Relaxed crystal structures

Li2CdGeTe4 (I-4), relaxed in r2SCAN+rVV10:
{"group": "I-4", "cell": {"a": 6.404, "c": 12.12}, "sites": [["Li", "2a", 0, 0, 0], ["Li", "2c", 0, 0.5, 0.25], ["Cd", "2b", 0, 0, 0.5], ["Ge", "2d", 0, 0.5, 0.75], ["Te", "8g", 0.2439, 0.2715, 0.6292]]}

Li2HgGeTe4 (I-4), relaxed in r2SCAN+rVV10:
{"group": "I-4", "cell": {"a": 6.396, "c": 12.142}, "sites": [["Li", "2a", 0, 0, 0], ["Li", "2c", 0, 0.5, 0.25], ["Hg", "2b", 0, 0, 0.5], ["Ge", "2d", 0, 0.5, 0.75], ["Te", "8g", 0.245, 0.2714, 0.6297]]}
